Relaxed structures from a DFT study of the bcc Mo(110) / L12 Al3Zr(111) junction

They can include metastable forms and reference structures, such as a clean host or a free molecule. Learned potentials proposed many of the starting structures, and made any amorphous part.

The stack (45 Al, 60 Mo and 15 Zr atoms), relaxed in r2SCAN under constraints:
120
Lattice="5.6181 0 0 -2.8091 15.2249 0 0 0 34" pbc="T T F"
Mo 0.936 1.269 6.5
Mo 3.745 1.269 6.5
Mo 0 3.806 6.5
Mo 2.809 3.806 6.5
Mo -0.936 6.344 6.5
Mo 1.873 6.344 6.5
Mo 0.936 8.881 6.5
Mo 3.745 8.881 6.5
Mo 0 11.419 6.5
Mo 2.809 11.419 6.5
Mo -0.936 13.956 6.5
Mo 1.873 13.956 6.5
Mo 0 0 8.711
Mo 2.809 0 8.711
Mo 1.873 2.537 8.711
Mo 4.682 2.537 8.711
Mo 0.936 5.075 8.711
Mo 3.745 5.075 8.711
Mo 0 7.612 8.711
Mo 2.809 7.612 8.711
Mo -0.936 10.15 8.711
Mo 1.873 10.15 8.711
Mo -1.873 12.687 8.711
Mo 0.936 12.687 8.711
Mo 0.935 1.271 10.921
Mo 3.742 1.272 10.917
Mo 0.001 3.811 10.926
Mo 2.81 3.808 10.925
Mo -0.938 6.347 10.938
Mo 1.871 6.349 10.933
Mo 0.939 8.875 10.935
Mo 3.752 8.877 10.939
Mo 0.001 11.418 10.922
Mo 2.81 11.413 10.924
Mo -0.938 13.955 10.918
Mo 1.872 13.956 10.921
Mo 2.801 0.001 13.124
Mo 5.615 0.001 13.116
Mo 1.865 2.542 13.121
Mo 4.674 2.529 13.121
Mo 0.942 5.074 13.134
Mo 3.747 5.077 13.134
Mo -0.926 10.146 13.141
Mo 1.87 10.147 13.133
Mo -1.874 12.693 13.118
Mo 0.935 12.69 13.114
Mo 0.011 7.617 13.169
Mo 2.813 7.604 13.164
Mo 0.917 1.246 15.323
Mo 3.72 1.263 15.279
Mo -0.023 3.777 15.286
Mo 2.797 3.778 15.319
Mo -0.946 6.295 15.343
Mo 3.784 8.952 15.325
Mo 2.815 11.45 15.277
Mo 0.011 11.451 15.297
Mo -0.938 13.953 15.307
Mo 1.864 13.975 15.305
Mo 1.923 6.353 15.363
Mo 0.95 8.889 15.408
Al 4.367 2.624 17.488
Al -1.59 12.56 17.491
Al -0.009 15.202 17.488
Al 2.785 15.205 17.496
Al 0.17 5.127 17.565
Al 2.948 5.096 17.613
Al -0.241 10.079 17.583
Al 2.572 10.069 17.573
Al 1.312 7.607 17.749
Zr 1.557 2.553 17.788
Zr 1.228 12.608 17.78
Zr 4.116 7.589 17.856
Al 1.369 0.81 20.026
Zr 4.171 0.829 20.036
Al -0.014 3.365 20.049
Al 2.739 13.511 20.01
Al 2.819 3.381 20.095
Zr 1.367 5.892 20.117
Al 4.182 5.877 20.085
Al -0.076 8.444 20.118
Al 2.729 8.447 20.102
Al 1.312 10.94 20.052
Zr -1.49 10.98 20.086
Al -0.085 13.519 20.058
Al -0.041 1.673 22.437
Al 2.762 1.67 22.444
Zr 4.181 4.209 22.435
Zr 1.343 9.294 22.445
Al 2.733 11.836 22.448
Zr -1.467 14.363 22.405
Al 1.344 14.358 22.438
Al 1.369 4.196 22.461
Al -0.055 6.757 22.469
Al 2.769 6.755 22.469
Al -1.466 9.292 22.47
Al -0.062 11.834 22.452
Zr 1.351 2.523 24.818
Al 4.16 2.523 24.818
Al -0.053 5.06 24.818
Al 2.756 5.06 24.818
Al 1.351 7.598 24.818
Zr 4.16 7.598 24.818
Al -0.053 10.135 24.818
Al 2.756 10.135 24.818
Al -1.458 12.672 24.818
Zr 1.351 12.672 24.818
Al -0.053 15.21 24.818
Al 2.756 15.21 24.818
Al 1.351 0.842 27.186
Zr 4.16 0.842 27.186
Al -0.053 3.38 27.186
Al 2.756 3.38 27.186
Zr 1.351 5.917 27.186
Al 4.16 5.917 27.186
Al -0.053 8.455 27.186
Al 2.756 8.455 27.186
Zr -1.458 10.992 27.186
Al 1.351 10.992 27.186
Al -0.053 13.53 27.186
Al 2.756 13.53 27.186

The stack (45 Al, 60 Mo and 15 Zr atoms), relaxed in r2SCAN under constraints:
120
Lattice="5.6181 0 0 -2.8091 15.2249 0 0 0 34" pbc="T T F"
Mo 0.936 1.269 6.5
Mo 3.745 1.269 6.5
Mo 0 3.806 6.5
Mo 2.809 3.806 6.5
Mo -0.936 6.344 6.5
Mo 1.873 6.344 6.5
Mo 0.936 8.881 6.5
Mo 3.745 8.881 6.5
Mo 0 11.419 6.5
Mo 2.809 11.419 6.5
Mo -0.936 13.956 6.5
Mo 1.873 13.956 6.5
Mo 0 0 8.711
Mo 2.809 0 8.711
Mo 1.873 2.537 8.711
Mo 4.682 2.537 8.711
Mo 0.936 5.075 8.711
Mo 3.745 5.075 8.711
Mo 0 7.612 8.711
Mo 2.809 7.612 8.711
Mo -0.936 10.15 8.711
Mo 1.873 10.15 8.711
Mo -1.873 12.687 8.711
Mo 0.936 12.687 8.711
Mo 0.933 1.272 10.918
Mo 3.744 1.271 10.922
Mo 0.001 3.808 10.926
Mo 2.811 3.811 10.927
Mo -0.937 6.349 10.933
Mo 1.872 6.347 10.938
Mo 0.944 8.877 10.939
Mo 3.749 8.874 10.935
Mo 0.001 11.413 10.925
Mo 2.811 11.418 10.922
Mo -0.937 13.956 10.922
Mo 1.871 13.956 10.919
Mo 2.808 0.001 13.118
Mo 5.613 0.001 13.126
Mo 1.868 2.528 13.124
Mo 4.677 2.543 13.124
Mo 0.943 5.075 13.135
Mo 3.755 5.073 13.135
Mo -0.937 10.145 13.134
Mo 1.886 10.146 13.142
Mo -1.872 12.689 13.115
Mo 0.937 12.692 13.118
Mo 0.008 7.603 13.164
Mo 2.824 7.615 13.171
Mo 3.727 1.244 15.326
Mo 0.912 1.26 15.283
Mo -0.006 3.778 15.321
Mo 2.789 3.777 15.291
Mo 1.871 6.301 15.346
Mo 0.976 8.953 15.324
Mo 0.007 11.449 15.276
Mo 2.822 11.45 15.299
Mo -0.944 13.972 15.308
Mo 1.871 13.951 15.307
Mo -0.876 6.351 15.361
Mo 3.767 8.888 15.411
Al 1.533 2.627 17.492
Al 1.197 12.564 17.49
Al -0.042 15.207 17.499
Al 2.783 15.204 17.488
Al 0.088 5.093 17.625
Al 2.927 5.118 17.582
Al -0.274 10.067 17.567
Al 2.532 10.076 17.575
Al 4.071 7.59 17.743
Zr 4.341 2.552 17.793
Zr -1.604 12.608 17.781
Zr 1.258 7.587 17.856
Zr 1.331 0.827 20.037
Al 4.148 0.809 20.029
Al -0.1 13.51 20.013
Al -0.025 3.379 20.103
Al 2.761 3.363 20.052
Al 1.337 5.875 20.086
Zr 4.14 5.891 20.121
Al -0.118 8.445 20.102
Al 2.695 8.441 20.115
Al -1.531 10.94 20.053
Zr 1.285 10.977 20.083
Al 2.694 13.516 20.059
Al -0.079 1.669 22.446
Al 2.736 1.672 22.437
Zr 1.339 4.208 22.437
Zr -1.501 9.293 22.444
Al -0.109 11.834 22.447
Al -1.497 14.355 22.438
Zr 1.311 14.362 22.406
Al 4.144 4.195 22.463
Al -0.074 6.754 22.47
Al 2.72 6.756 22.47
Al 1.308 9.291 22.469
Al 2.713 11.832 22.452
Al 1.318 2.522 24.818
Zr 4.127 2.522 24.818
Al -0.087 5.059 24.818
Al 2.722 5.059 24.818
Zr 1.318 7.597 24.818
Al 4.127 7.597 24.818
Al -0.087 10.134 24.818
Al 2.722 10.134 24.818
Zr -1.491 12.672 24.818
Al 1.318 12.672 24.818
Al -0.087 15.209 24.818
Al 2.722 15.209 24.818
Zr 1.318 0.841 27.186
Al 4.127 0.841 27.186
Al -0.087 3.379 27.186
Al 2.722 3.379 27.186
Al 1.318 5.916 27.186
Zr 4.127 5.916 27.186
Al -0.087 8.454 27.186
Al 2.722 8.454 27.186
Al -1.491 10.991 27.186
Zr 1.318 10.991 27.186
Al -0.087 13.529 27.186
Al 2.722 13.529 27.186

The stack (45 Al, 60 Mo and 15 Zr atoms), relaxed in r2SCAN under constraints:
120
Lattice="5.6181 0 0 -2.8091 15.2249 0 0 0 34" pbc="T T F"
Mo 0.936 1.269 6.5
Mo 3.745 1.269 6.5
Mo 0 3.806 6.5
Mo 2.809 3.806 6.5
Mo -0.936 6.344 6.5
Mo 1.873 6.344 6.5
Mo 0.936 8.881 6.5
Mo 3.745 8.881 6.5
Mo 0 11.419 6.5
Mo 2.809 11.419 6.5
Mo -0.936 13.956 6.5
Mo 1.873 13.956 6.5
Mo 0 0 8.711
Mo 2.809 0 8.711
Mo 1.873 2.537 8.711
Mo 4.682 2.537 8.711
Mo 0.936 5.075 8.711
Mo 3.745 5.075 8.711
Mo 0 7.612 8.711
Mo 2.809 7.612 8.711
Mo -0.936 10.15 8.711
Mo 1.873 10.15 8.711
Mo -1.873 12.687 8.711
Mo 0.936 12.687 8.711
Mo 0.936 1.263 10.925
Mo 3.742 1.265 10.926
Mo 0.002 3.804 10.922
Mo 2.807 3.801 10.919
Mo -0.937 6.341 10.919
Mo 1.874 6.346 10.917
Mo 0.936 8.887 10.924
Mo 3.745 8.884 10.92
Mo -0.006 11.424 10.94
Mo 2.807 11.425 10.935
Mo -0.934 13.948 10.933
Mo 1.873 13.952 10.938
Mo 1.869 2.537 13.12
Mo 4.687 2.536 13.115
Mo 0.937 5.071 13.124
Mo 3.749 5.074 13.119
Mo 0 7.612 13.112
Mo 2.817 7.606 13.112
Mo -0.947 10.155 13.14
Mo 1.885 10.152 13.133
Mo -2.804 15.221 13.134
Mo -0.012 15.218 13.142
Mo -1.888 12.687 13.183
Mo 0.937 12.696 13.17
Mo 0.918 1.255 15.32
Mo 3.756 1.266 15.26
Mo 0.024 3.845 15.319
Mo 2.828 3.824 15.288
Mo -0.922 6.344 15.318
Mo 1.894 6.36 15.292
Mo 0.945 8.852 15.264
Mo 3.746 8.859 15.306
Mo -0.031 11.327 15.316
Mo 2.791 11.409 15.426
Mo 1.805 13.943 15.387
Mo -0.935 13.975 15.366
Al 4.929 2.403 17.412
Al 3.808 5.044 17.495
Al 1.028 5.178 17.5
Al -0.181 7.731 17.485
Zr 2.102 2.553 17.589
Al -1.519 10.21 17.578
Al 1.295 10.214 17.563
Al 0.862 15.219 17.643
Al -1.924 15.155 17.676
Zr 2.627 7.701 17.777
Al 2.596 12.707 17.754
Zr -0.209 12.659 17.86
Al -0.225 4.095 19.842
Al 1.056 1.625 20.039
Al 3.874 1.641 19.95
Al 1.159 6.75 20.012
Al 4.011 6.729 20.027
Zr 2.58 4.269 20.118
Zr -0.242 9.26 20.08
Al 2.574 9.308 20.07
Al -1.651 11.792 20.122
Al 1.152 11.785 20.111
Al -0.312 14.392 20.085
Zr 2.494 14.289 20.175
Al 5.34 0.818 22.446
Al 1.143 3.318 22.435
Al 3.981 3.305 22.421
Zr -0.239 5.864 22.394
Al 2.571 5.878 22.448
Zr 2.534 0.78 22.468
Al 1.157 8.401 22.461
Al 3.964 8.398 22.46
Al -0.259 10.932 22.48
Zr 2.548 10.94 22.455
Al -1.665 13.47 22.489
Al 1.115 13.47 22.488
Zr -0.26 2.476 24.825
Al 2.549 2.476 24.825
Al 1.144 5.014 24.825
Al 3.953 5.014 24.825
Al -0.26 7.551 24.825
Zr 2.549 7.551 24.825
Al -1.665 10.089 24.825
Al 1.144 10.089 24.825
Zr -0.26 12.626 24.825
Al 2.549 12.626 24.825
Al -1.665 15.164 24.825
Al 1.144 15.164 24.825
Al 1.144 1.619 27.192
Al 3.953 1.619 27.192
Al -0.26 4.157 27.192
Zr 2.549 4.157 27.192
Al 1.144 6.694 27.192
Al 3.953 6.694 27.192
Zr -0.26 9.231 27.192
Al 2.549 9.231 27.192
Al -1.665 11.769 27.192
Al 1.144 11.769 27.192
Al -0.26 14.306 27.192
Zr 2.549 14.306 27.192

One of the parted halves (60 Mo atoms), relaxed in r2SCAN with the first 24 atoms held:
60
Lattice="5.6181 0 0 -2.8091 15.2249 0 0 0 34" pbc="T T F"
Mo 0.936 1.269 6.5
Mo 3.745 1.269 6.5
Mo 0 3.806 6.5
Mo 2.809 3.806 6.5
Mo -0.936 6.344 6.5
Mo 1.873 6.344 6.5
Mo 0.936 8.881 6.5
Mo 3.745 8.881 6.5
Mo 0 11.419 6.5
Mo 2.809 11.419 6.5
Mo -0.936 13.956 6.5
Mo 1.873 13.956 6.5
Mo 0 0 8.711
Mo 2.809 0 8.711
Mo 1.873 2.537 8.711
Mo 4.682 2.537 8.711
Mo 0.936 5.075 8.711
Mo 3.745 5.075 8.711
Mo 0 7.612 8.711
Mo 2.809 7.612 8.711
Mo -0.936 10.15 8.711
Mo 1.873 10.15 8.711
Mo -1.873 12.687 8.711
Mo 0.936 12.687 8.711
Mo 0.936 1.269 10.924
Mo 3.745 1.268 10.924
Mo 0 3.806 10.924
Mo 2.809 3.806 10.924
Mo -0.936 6.344 10.924
Mo 1.872 6.343 10.924
Mo 0.936 8.881 10.924
Mo 3.745 8.881 10.924
Mo 0 11.418 10.924
Mo 2.809 11.418 10.924
Mo -0.937 13.956 10.924
Mo 1.873 13.956 10.924
Mo 0 0 13.153
Mo 2.809 0 13.153
Mo 1.873 2.537 13.153
Mo 4.682 2.537 13.153
Mo 0.936 5.075 13.153
Mo 3.745 5.075 13.153
Mo 0 7.612 13.153
Mo 2.809 7.612 13.153
Mo -0.936 10.15 13.153
Mo 1.873 10.15 13.153
Mo -1.873 12.687 13.153
Mo 0.936 12.687 13.153
Mo 0.936 1.268 15.245
Mo 3.745 1.268 15.245
Mo -0.001 3.806 15.245
Mo 2.809 3.806 15.245
Mo -0.936 6.344 15.245
Mo 1.873 6.343 15.244
Mo 0.936 8.881 15.244
Mo 3.745 8.881 15.244
Mo 0 11.418 15.244
Mo 2.809 11.418 15.244
Mo -0.936 13.956 15.245
Mo 1.873 13.956 15.245

One of the parted halves (45 Al and 15 Zr atoms), relaxed in r2SCAN with the first 24 atoms held:
60
Lattice="5.6181 0 0 -2.8091 15.2249 0 0 0 34" pbc="T T F"
Zr 1.351 2.523 24.818
Al 4.16 2.523 24.818
Al -0.053 5.06 24.818
Al 2.756 5.06 24.818
Al 1.351 7.598 24.818
Zr 4.16 7.598 24.818
Al -0.053 10.135 24.818
Al 2.756 10.135 24.818
Al -1.458 12.672 24.818
Zr 1.351 12.672 24.818
Al -0.053 15.21 24.818
Al 2.756 15.21 24.818
Al 1.351 0.842 27.186
Zr 4.16 0.842 27.186
Al -0.053 3.38 27.186
Al 2.756 3.38 27.186
Zr 1.351 5.917 27.186
Al 4.16 5.917 27.186
Al -0.053 8.455 27.186
Al 2.756 8.455 27.186
Zr -1.458 10.992 27.186
Al 1.351 10.992 27.186
Al -0.053 13.53 27.186
Al 2.756 13.53 27.186
Al 4.155 2.523 17.509
Al -0.06 5.042 17.517
Al 2.754 5.042 17.52
Al 1.349 7.598 17.509
Al -0.054 10.117 17.52
Al 2.749 10.117 17.517
Al -1.46 12.673 17.51
Al -0.061 15.192 17.517
Al 2.754 15.192 17.52
Zr 1.345 2.504 17.83
Zr 4.157 7.579 17.83
Zr 1.348 12.654 17.83
Al 1.348 0.795 20.041
Al -0.079 3.379 20.039
Al 2.77 3.376 20.042
Al 4.157 5.87 20.041
Al -0.038 8.451 20.042
Al 2.732 8.453 20.04
Al 1.349 10.944 20.041
Al -0.077 13.528 20.039
Al 2.772 13.526 20.042
Zr 4.156 0.827 20.12
Zr 1.348 5.902 20.12
Zr -1.461 10.977 20.12
Zr 4.159 4.212 22.431
Zr 1.35 9.287 22.431
Zr -1.459 14.362 22.431
Al -0.053 1.676 22.455
Al 2.752 1.676 22.455
Al 1.35 4.207 22.453
Al -0.057 6.751 22.455
Al 2.756 6.751 22.455
Al -1.459 9.282 22.453
Al -0.053 11.826 22.455
Al 2.752 11.826 22.455
Al 1.35 14.357 22.452
